Relaxed point defects in Te4In4I3SnBrMg (P3m1)

Each is one defect in a periodic cell, named by the atoms that it adds and removes. Nearby atoms may have rearranged, and its site needn't be the most stable one. Unless it was free, the lattice is the bulk crystal's, which may come from another functional.

One interstitial H atom (Br7HI21In28Mg7Sn7Te28, charge +1), loosely relaxed in r2SCAN+rVV10:
99
Lattice="-10.6987 3.7061 0 -8.5589 -7.4122 0 -2.1397 -3.7061 31.4743" pbc="T T T"
In -17.13 -2.457 0.726
In -10.736 -6.19 1.272
In -12.81 -2.501 1.273
In -8.542 -2.432 1.274
In -4.278 -2.422 1.274
In -10.748 1.23 1.279
In -6.392 1.223 1.271
H -17.178 -2.428 2.659
In -12.826 -2.5 4.045
In -8.556 -2.438 4.047
In -4.29 -2.433 4.049
In -10.754 1.229 4.05
In -6.408 1.224 4.047
In -10.742 -6.188 4.05
In -17.141 -2.461 4.551
Te -10.707 -1.242 5.449
Te -17.135 -5.058 5.507
Te -12.859 -4.95 5.472
Te -8.682 -4.882 5.526
Te -14.885 -1.184 5.508
Te -6.422 -1.24 5.469
Te -2.153 -1.23 5.475
Te -8.551 -7.41 8.763
Te -14.976 -3.705 8.766
Te -10.701 -3.701 8.774
Te -6.412 -3.707 8.761
Te -12.827 0.007 8.773
Te -8.55 -0.005 8.769
Te -4.276 0.002 8.761
In -14.968 -6.184 10.177
In -10.693 -6.184 10.172
In -17.11 -2.475 10.179
In -12.837 -2.47 10.181
In -8.548 -2.482 10.176
In -4.272 -2.473 10.175
In -10.681 1.232 10.178
In -14.967 -6.176 12.955
In -10.687 -6.179 12.951
In -6.41 -6.176 12.956
In -12.829 -2.471 12.958
In -8.546 -2.473 12.954
In -4.271 -2.473 12.953
In -10.683 1.234 12.956
Te -12.829 -7.408 14.344
Te -8.552 -7.407 14.347
Te -14.972 -3.699 14.348
Te -10.69 -3.702 14.345
Te -12.83 0.009 14.345
Te -8.547 0.002 14.347
Te -6.412 -3.701 14.351
I -10.695 -8.649 17.721
I -8.554 -4.951 17.72
I -17.113 -4.948 17.721
I -12.835 -4.942 17.714
I -14.968 -1.242 17.722
I -10.697 -1.24 17.714
I -6.416 -1.239 17.718
Sn -19.26 -6.179 19.69
Sn -14.977 -6.176 19.692
Sn -10.702 -6.175 19.694
Sn -6.418 -6.178 19.694
Sn -12.837 -2.472 19.694
Sn -8.562 -2.471 19.688
Sn -4.281 -2.47 19.692
I -17.12 -7.403 21.658
I -12.841 -7.404 21.666
I -8.56 -7.409 21.659
I -14.981 -3.701 21.665
I -10.699 -3.698 21.666
I -6.426 -3.697 21.66
I -12.845 0.009 21.661
Br -14.981 -8.645 24.914
Br -10.698 -8.65 24.924
Br -17.125 -4.945 24.923
Br -12.844 -4.941 24.917
Br -8.563 -4.94 24.913
Br -4.284 -4.944 24.916
Br -10.704 -1.226 24.922
Mg -17.116 -7.413 26.23
Mg -12.842 -7.412 26.225
Mg -8.562 -7.407 26.226
Mg -14.984 -3.709 26.227
Mg -10.705 -3.702 26.222
Mg -6.424 -3.707 26.218
Mg -12.847 -0.003 26.228
I -19.262 -6.177 27.887
I -14.977 -6.182 27.878
I -10.701 -6.171 27.867
I -6.425 -6.178 27.869
I -12.85 -2.475 27.874
I -8.563 -2.474 27.865
I -4.289 -2.477 27.868
Te -14.986 -8.655 31.311
Te -10.821 -8.582 31.264
Te -17.009 -4.878 31.284
Te -12.832 -4.944 31.34
Te -8.55 -4.945 31.314
Te -4.278 -4.935 31.312
Te -10.708 -1.36 31.29

One interstitial H atom (Br7HI21In28Mg7Sn7Te28, charge -1), relaxed in r2SCAN+rVV10:
99
Lattice="-10.6987 3.7061 0 -8.5589 -7.4122 0 -2.1397 -3.7061 31.4743" pbc="T T T"
In -10.701 -6.176 1.268
In -17.124 -2.466 1.266
In -12.845 -2.466 1.267
In -8.566 -2.468 1.263
In -4.281 -2.47 1.268
In -10.7 1.238 1.267
In -6.425 1.237 1.267
In -10.71 -6.175 4.046
In -17.132 -2.465 4.044
In -12.854 -2.468 4.046
In -8.574 -2.468 4.04
In -4.291 -2.47 4.046
In -10.71 1.237 4.044
In -6.434 1.237 4.044
Te -17.128 -4.942 5.445
Te -12.85 -4.948 5.443
Te -8.569 -4.942 5.446
Te -10.709 -1.24 5.445
Te -6.43 -1.241 5.443
Te -2.147 -1.24 5.445
Te -14.99 -1.24 5.451
Te -8.554 0.004 8.733
Te -8.554 -7.401 8.761
Te -14.968 -3.707 8.775
Te -10.706 -3.713 8.766
Te -6.41 -3.704 8.775
Te -12.832 -0.001 8.782
Te -4.262 -0.006 8.764
In -14.97 -6.201 10.161
In -10.689 -6.184 10.19
In -17.109 -2.479 10.184
In -12.829 -2.478 10.197
In -8.563 -2.467 10.156
In -4.27 -2.474 10.194
In -10.674 1.237 10.165
In -14.966 -6.199 12.935
In -8.566 -2.457 12.931
In -10.669 1.245 12.941
In -10.686 -6.177 12.974
In -6.408 -6.178 12.962
In -12.828 -2.475 12.976
In -4.267 -2.468 12.974
Te -14.974 -3.738 14.331
Te -6.442 -3.686 14.325
Te -12.802 0.02 14.335
Te -8.548 0.006 14.349
Te -12.835 -7.404 14.365
Te -8.545 -7.407 14.363
Te -10.684 -3.695 14.362
I -14.99 -1.256 17.234
I -10.707 -8.683 17.762
I -8.522 -4.962 17.772
I -17.046 -4.916 17.762
I -12.839 -4.918 17.753
I -6.419 -1.341 17.766
I -10.746 -1.193 17.764
Sn -14.918 -6.288 19.675
Sn -10.7 -6.181 19.702
Sn -19.198 -6.071 19.683
Sn -8.671 -2.475 19.684
Sn -13.157 -2.283 19.735
Sn -6.078 -5.991 19.756
Sn -4.273 -2.851 19.801
H -14.964 -1.229 20.169
I -12.815 -7.522 21.633
I -8.482 -7.311 21.632
I -10.825 -3.678 21.624
I -17.114 -7.401 21.669
I -14.947 -3.881 21.768
I -6.568 -3.612 21.795
I -12.677 0.085 21.797
Br -14.98 -8.632 24.94
Br -10.702 -8.635 24.935
Br -12.833 -4.95 24.94
Br -17.13 -4.946 24.935
Br -8.574 -4.942 24.935
Br -4.283 -4.945 24.919
Br -10.692 -1.242 24.939
Mg -17.121 -7.41 26.238
Mg -12.84 -7.41 26.239
Mg -8.566 -7.41 26.231
Mg -14.981 -3.71 26.223
Mg -10.704 -3.708 26.237
Mg -6.426 -3.707 26.221
Mg -12.841 0.001 26.22
I -19.267 -6.178 27.878
I -14.984 -6.176 27.888
I -10.701 -6.178 27.889
I -6.421 -6.182 27.871
I -12.849 -2.471 27.876
I -8.56 -2.474 27.878
I -4.285 -2.479 27.873
Te -14.98 -8.653 31.342
Te -10.701 -8.652 31.334
Te -17.121 -4.946 31.336
Te -12.842 -4.944 31.335
Te -8.557 -4.947 31.339
Te -4.278 -4.947 31.339
Te -10.699 -1.238 31.337

One interstitial H atom (Br7HI21In28Mg7Sn7Te28, atomic moments summing to 0.6 μB), loosely relaxed in r2SCAN+rVV10:
99
Lattice="-10.6987 3.7061 0 -8.5589 -7.4122 0 -2.1397 -3.7061 31.4743" pbc="T T T"
In -17.133 -2.462 0.722
In -10.679 -6.142 1.266
In -12.873 -2.457 1.267
In -8.544 -2.491 1.27
In -4.264 -2.497 1.271
In -10.675 1.274 1.27
In -6.46 1.257 1.272
H -17.161 -2.468 2.65
In -10.69 -6.145 4.049
In -12.889 -2.457 4.049
In -8.558 -2.498 4.05
In -4.273 -2.502 4.052
In -10.681 1.269 4.051
In -6.467 1.252 4.053
In -17.148 -2.47 4.56
Te -12.866 -4.945 5.426
Te -10.707 -1.235 5.401
Te -6.41 -1.245 5.42
Te -2.139 -1.221 5.429
Te -17.125 -5.086 5.634
Te -8.704 -4.864 5.63
Te -14.875 -1.171 5.619
Te -8.553 -7.412 8.785
Te -14.964 -3.705 8.783
Te -10.709 -3.693 8.797
Te -6.411 -3.704 8.779
Te -12.813 0.01 8.794
Te -8.548 -0.018 8.79
Te -4.268 0.004 8.773
In -14.964 -6.186 10.177
In -10.691 -6.176 10.179
In -17.103 -2.477 10.177
In -12.835 -2.464 10.201
In -8.548 -2.487 10.192
In -4.264 -2.472 10.174
In -10.673 1.231 10.193
In -14.972 -6.183 12.954
In -10.692 -6.179 12.954
In -6.407 -6.18 12.954
In -12.84 -2.473 12.972
In -8.552 -2.484 12.965
In -4.271 -2.473 12.951
In -10.681 1.233 12.967
Te -12.833 -7.41 14.354
Te -8.552 -7.401 14.359
Te -14.98 -3.711 14.366
Te -10.699 -3.705 14.364
Te -6.408 -3.705 14.36
Te -12.834 0.01 14.36
Te -8.547 -0.004 14.364
I -10.692 -8.65 17.724
I -17.113 -4.951 17.725
I -8.554 -4.95 17.721
I -12.834 -4.948 17.722
I -14.967 -1.241 17.723
I -10.697 -1.24 17.715
I -6.415 -1.238 17.719
Sn -19.258 -6.182 19.691
Sn -14.977 -6.179 19.694
Sn -10.699 -6.176 19.696
Sn -6.418 -6.179 19.693
Sn -12.837 -2.473 19.694
Sn -8.561 -2.472 19.686
Sn -4.28 -2.47 19.691
I -6.426 -3.698 21.65
I -17.119 -7.405 21.653
I -12.84 -7.406 21.658
I -8.559 -7.41 21.653
I -14.981 -3.703 21.657
I -10.698 -3.697 21.659
I -12.845 0.007 21.654
Br -14.986 -8.642 24.885
Br -10.702 -8.648 24.901
Br -17.129 -4.946 24.902
Br -12.849 -4.942 24.893
Br -8.569 -4.939 24.885
Br -4.288 -4.944 24.888
Br -10.709 -1.23 24.902
Mg -17.119 -7.415 26.233
Mg -12.845 -7.412 26.227
Mg -8.567 -7.403 26.229
Mg -14.989 -3.709 26.23
Mg -10.71 -3.702 26.228
Mg -6.43 -3.705 26.211
Mg -12.856 -0.004 26.231
I -10.705 -6.164 27.849
I -6.431 -6.166 27.846
I -8.559 -2.477 27.845
I -4.304 -2.48 27.844
I -19.271 -6.176 27.859
I -14.975 -6.19 27.853
I -12.863 -2.478 27.852
Te -10.851 -8.55 31.16
Te -16.979 -4.86 31.171
Te -10.699 -1.398 31.161
Te -14.999 -8.652 31.371
Te -12.832 -4.939 31.396
Te -8.535 -4.945 31.377
Te -4.269 -4.922 31.365
